Relaxed structures from a DFT study of tmm adsorbed on Al-terminated RuAl(100)

They can include metastable forms and reference structures, such as a clean host or a free molecule. Learned potentials proposed many of the starting structures, and made any amorphous part.

A slab (Al48C4H6Ru36), relaxed in rev-vdW-DF2 with the first 48 atoms held:
94
Lattice="10.7907 0 0 -4.1503 9.9606 0 0 0 25" pbc="T T F"
Al 0 0 6
Al 4.15 0.83 6
Al 8.3 1.66 6
Al 1.66 2.49 6
Al 5.81 3.32 6
Al -0.83 4.15 6
Al 3.32 4.98 6
Al 7.471 5.81 6
Al 0.83 6.64 6
Al 4.98 7.471 6
Al -1.66 8.3 6
Al 2.49 9.131 6
Ru 2.075 0.415 7.496
Ru 6.225 1.245 7.496
Ru -0.415 2.075 7.496
Ru 3.735 2.905 7.496
Ru 7.886 3.735 7.496
Ru 1.245 4.565 7.496
Ru 5.395 5.395 7.496
Ru -1.245 6.225 7.496
Ru 2.905 7.056 7.496
Ru 7.055 7.886 7.496
Ru 0.415 8.716 7.496
Ru 4.565 9.546 7.496
Al 0 0 8.993
Al 4.15 0.83 8.993
Al 8.3 1.66 8.993
Al 1.66 2.49 8.993
Al 5.81 3.32 8.993
Al -0.83 4.15 8.993
Al 3.32 4.98 8.993
Al 7.471 5.81 8.993
Al 0.83 6.64 8.993
Al 4.98 7.471 8.993
Al -1.66 8.3 8.993
Al 2.49 9.131 8.993
Ru 2.075 0.415 10.489
Ru 6.225 1.245 10.489
Ru -0.415 2.075 10.489
Ru 3.735 2.905 10.489
Ru 7.886 3.735 10.489
Ru 1.245 4.565 10.489
Ru 5.395 5.395 10.489
Ru -1.245 6.225 10.489
Ru 2.905 7.056 10.489
Ru 7.055 7.886 10.489
Ru 0.415 8.716 10.489
Ru 4.565 9.546 10.489
Al -0.002 0.014 11.97
Al 4.152 0.851 11.97
Al 8.309 1.678 11.981
Al 1.669 2.468 11.983
Al 5.822 3.332 11.995
Al -0.849 4.148 11.986
Al 3.335 4.979 11.985
Al 7.447 5.794 11.988
Al 0.825 6.642 11.957
Al 4.985 7.458 11.972
Al -1.662 8.29 11.964
Al 2.492 9.129 11.962
Ru 1.249 4.536 13.45
Ru 2.079 0.404 13.511
Ru 6.239 1.245 13.523
Ru -1.258 6.208 13.526
Ru 2.913 7.041 13.514
Ru 7.047 7.885 13.515
Ru 0.415 8.727 13.498
Ru 4.565 9.547 13.511
Ru -0.395 2.115 13.555
Ru 3.717 2.935 13.559
Ru 7.925 3.749 13.593
Ru 5.349 5.387 13.589
Al 0.829 6.628 14.705
Al 0.001 0.015 14.768
Al 4.15 0.845 14.769
Al 8.329 1.661 14.801
Al 5.809 3.312 14.805
Al 7.454 5.818 14.811
Al 4.969 7.476 14.806
Al -1.656 8.292 14.778
Al 2.489 9.111 14.781
Al 1.678 2.437 14.95
Al -0.705 4.194 15.037
Al 3.185 4.976 15.033
C 1.662 2.558 17.081
C -0.018 4.368 17.075
C 2.478 4.888 17.073
C 1.371 3.952 17.172
H 0.872 1.871 17.405
H 2.666 2.247 17.392
H -0.2 5.411 17.372
H 2.226 5.919 17.356
H -0.701 3.69 17.608
H 3.372 4.545 17.614
